Relaxed structures: P63/mmc Ta2GaC(0001) on P63mc AlN(0001)A

4 cells of Ta2GaC(0001) on 4 of AlN(0001)A, with [2-1-10] along [11-20]; the film is strained by +0.2% and +0.2% in the plane and +0.0% along its normal. The learned potential PET-MAD placed the film on the substrate, for up to three pairs of terminations. DFT then relaxed up to 6 Å on each side of the interface, with the rest of the substrate held and the rest of the film rigid, and the same atoms of each slab alone.

The interface (36 Al, 8 C, 8 Ga, 36 N and 16 Ta atoms), relaxed in r2SCAN+rVV10:
104
Lattice="6.2031 0 0 -3.1016 5.3721 0 0 0 48" pbc="T T F"
N 1.55 0.866 6.818
N -0.026 3.592 6.818
N 3.122 3.594 6.815
Al -1.552 4.475 7.265
Al 0.213 1.912 7.351
Al 2.885 1.915 7.35
Al 1.548 4.227 7.35
N -0.023 1.776 9.206
N 3.123 1.777 9.204
N -1.551 4.476 9.233
N 1.55 4.501 9.204
Al 1.55 0.866 9.78
Al 4.651 0.894 9.805
Al -0.026 3.595 9.779
Al 3.126 3.595 9.78
N 1.551 0.895 11.676
N 4.652 0.895 11.676
N 0 3.581 11.676
N 3.102 3.581 11.676
Al 0 1.791 12.265
Al 3.102 1.791 12.265
Al -1.551 4.477 12.265
Al 1.551 4.477 12.265
N 0 1.791 14.162
N 3.102 1.791 14.162
N -1.551 4.477 14.162
N 1.551 4.477 14.162
Al 1.551 0.895 14.751
Al 4.652 0.895 14.751
Al 0 3.581 14.751
Al 3.102 3.581 14.751
N 1.551 0.895 16.648
N 4.652 0.895 16.648
N 0 3.581 16.648
N 3.102 3.581 16.648
Al 0 1.791 17.237
Al 3.102 1.791 17.237
Al -1.551 4.477 17.237
Al 1.551 4.477 17.237
N 0 1.791 19.134
N 3.102 1.791 19.134
N -1.551 4.477 19.134
N 1.551 4.477 19.134
Al 1.551 0.895 19.723
Al 4.652 0.895 19.723
Al 0 3.581 19.723
Al 3.102 3.581 19.723
N 1.551 0.895 21.62
N 4.652 0.895 21.62
N 0 3.581 21.62
N 3.102 3.581 21.62
Al 0 1.791 22.209
Al 3.102 1.791 22.209
Al -1.551 4.477 22.209
Al 1.551 4.477 22.209
N 0 1.791 24.125
N 3.101 1.801 24.105
N -1.56 4.472 24.105
N 1.559 4.472 24.105
Al 1.567 0.886 24.679
Al 4.635 0.886 24.678
Al -0.001 3.6 24.678
Al 3.101 3.582 24.73
N 1.573 0.882 26.567
N 4.63 0.883 26.565
N -0.001 3.606 26.566
N 3.1 3.582 26.683
Al 0 1.79 26.997
Al 3.102 1.761 27.266
Al -1.525 4.491 27.266
Al 1.522 4.493 27.263
N -0.002 1.79 28.803
Ta 1.541 0.899 29.869
Ta 4.655 0.896 29.866
Ta 0 3.577 29.866
Ta 3.099 3.581 29.906
C 0.001 0.003 31.104
C 3.099 0 31.123
C -1.55 2.684 31.102
C 1.547 2.682 31.104
Ta -0.002 1.79 32.33
Ta 3.101 1.787 32.329
Ta -1.549 4.477 32.329
Ta 1.551 4.475 32.326
Ga 1.553 0.89 34.485
Ga 4.655 0.89 34.485
Ga 0.002 3.576 34.485
Ga 3.104 3.576 34.485
Ta 0.002 1.79 36.636
Ta 3.104 1.79 36.636
Ta -1.549 4.476 36.636
Ta 1.553 4.476 36.636
C -1.547 2.684 37.89
C 1.555 2.684 37.89
C -3.097 5.37 37.89
C 0.004 5.37 37.89
Ta 1.554 0.895 39.124
Ta 4.656 0.895 39.124
Ta 0.004 3.581 39.124
Ta 3.105 3.581 39.124
Ga 0.005 1.785 41.246
Ga 3.106 1.785 41.246
Ga -1.546 4.471 41.246
Ga 1.555 4.471 41.246

The strained slab of P63/mmc Ta2GaC(0001) alone (8 C, 8 Ga and 16 Ta atoms), relaxed in r2SCAN+rVV10:
32
Lattice="6.2031 0 0 -3.1016 5.3721 0 0 0 25.6" pbc="T T F"
Ta 1.536 0.893 7.163
Ta 4.638 0.893 7.163
Ta -0.014 3.579 7.163
Ta 3.087 3.579 7.163
C 1.534 2.685 8.331
C 4.636 2.685 8.331
C -0.017 5.371 8.331
C 3.085 5.371 8.331
Ta -0.017 1.79 9.578
Ta 3.085 1.79 9.578
Ta -1.568 4.475 9.578
Ta 1.534 4.475 9.578
Ga 1.54 0.889 11.736
Ga 4.641 0.889 11.736
Ga -0.011 3.575 11.736
Ga 3.091 3.575 11.736
Ta -0.011 1.789 13.887
Ta 3.091 1.789 13.887
Ta -1.562 4.475 13.887
Ta 1.54 4.475 13.887
C 1.542 2.683 15.142
C 4.643 2.683 15.142
C -0.009 5.369 15.142
C 3.093 5.369 15.142
Ta 1.541 0.894 16.375
Ta 4.643 0.894 16.375
Ta -0.01 3.58 16.375
Ta 3.092 3.58 16.375
Ga -0.009 1.784 18.498
Ga 3.093 1.784 18.498
Ga -1.56 4.47 18.498
Ga 1.542 4.47 18.498

The interface (36 Al, 8 C, 8 Ga, 36 N and 16 Ta atoms), relaxed in r2SCAN+rVV10:
104
Lattice="6.2031 0 0 -3.1016 5.3721 0 0 0 48" pbc="T T F"
Al 4.652 2.683 6.778
N 4.652 1.018 7.619
N -0.111 3.517 7.622
N 3.21 3.516 7.621
N 1.548 0.893 7.863
Al 1.549 4.474 8.021
Al 0.085 1.739 8.38
Al 3.015 1.738 8.379
Al -1.552 4.575 8.379
N 1.549 4.475 10.037
N -0.009 1.795 10.243
N 3.11 1.794 10.243
N -1.552 4.465 10.243
Al 1.55 0.893 10.796
Al 4.651 0.88 10.779
Al 0.01 3.589 10.779
Al 3.088 3.586 10.777
N 1.551 0.895 12.673
N 4.652 0.895 12.673
N 0 3.581 12.673
N 3.102 3.581 12.673
Al 0 1.791 13.261
Al 3.102 1.791 13.261
Al -1.551 4.477 13.261
Al 1.551 4.477 13.261
N 0 1.791 15.159
N 3.102 1.791 15.159
N -1.551 4.477 15.159
N 1.551 4.477 15.159
Al 1.551 0.895 15.747
Al 4.652 0.895 15.747
Al 0 3.581 15.747
Al 3.102 3.581 15.747
N 1.551 0.895 17.645
N 4.652 0.895 17.645
N 0 3.581 17.645
N 3.102 3.581 17.645
Al 0 1.791 18.233
Al 3.102 1.791 18.233
Al -1.551 4.477 18.233
Al 1.551 4.477 18.233
N 0 1.791 20.131
N 3.102 1.791 20.131
N -1.551 4.477 20.131
N 1.551 4.477 20.131
Al 1.551 0.895 20.719
Al 4.652 0.895 20.719
Al 0 3.581 20.719
Al 3.102 3.581 20.719
N 1.551 0.895 22.616
N 4.652 0.895 22.616
N 0 3.581 22.616
N 3.102 3.581 22.616
Al -0.009 1.796 23.209
Al 3.111 1.796 23.209
Al -1.551 4.466 23.209
Al 1.551 4.477 23.196
N -0.011 1.797 25.114
N 3.113 1.797 25.114
N -1.551 4.463 25.114
N 1.55 4.477 25.067
Al 1.551 0.895 25.585
Al 4.652 0.848 25.735
Al 0.041 3.605 25.735
Al 3.061 3.605 25.734
N 1.552 0.895 27.481
N 4.652 0.898 27.601
N -0.002 3.58 27.601
N 3.103 3.58 27.599
Al -0.004 1.793 27.867
Al 3.107 1.795 27.868
Al -1.552 4.47 27.868
Ta 4.654 0.856 29.901
Ta 0.036 3.6 29.901
Ta 3.063 3.604 29.901
Ta 1.549 0.896 29.964
C 4.65 2.688 31.107
C 1.55 2.7 31.182
C 0.013 5.365 31.178
C 3.089 5.365 31.183
Ta -0.006 1.794 32.381
Ta 3.106 1.794 32.378
Ta -1.551 4.471 32.378
Ta 1.55 4.478 32.41
Ga 1.553 0.893 34.539
Ga 4.654 0.893 34.539
Ga 0.002 3.579 34.539
Ga 3.104 3.579 34.539
Ta 0.002 1.793 36.69
Ta 3.104 1.793 36.69
Ta -1.549 4.479 36.69
Ta 1.553 4.479 36.69
C 0.004 0.001 37.944
C 3.106 0.001 37.944
C -1.547 2.687 37.944
C 1.555 2.687 37.944
Ta 1.554 0.898 39.178
Ta 4.656 0.898 39.178
Ta 0.004 3.584 39.178
Ta 3.105 3.584 39.178
Ga 0.004 1.788 41.3
Ga 3.106 1.788 41.3
Ga -1.546 4.474 41.3
Ga 1.555 4.474 41.3
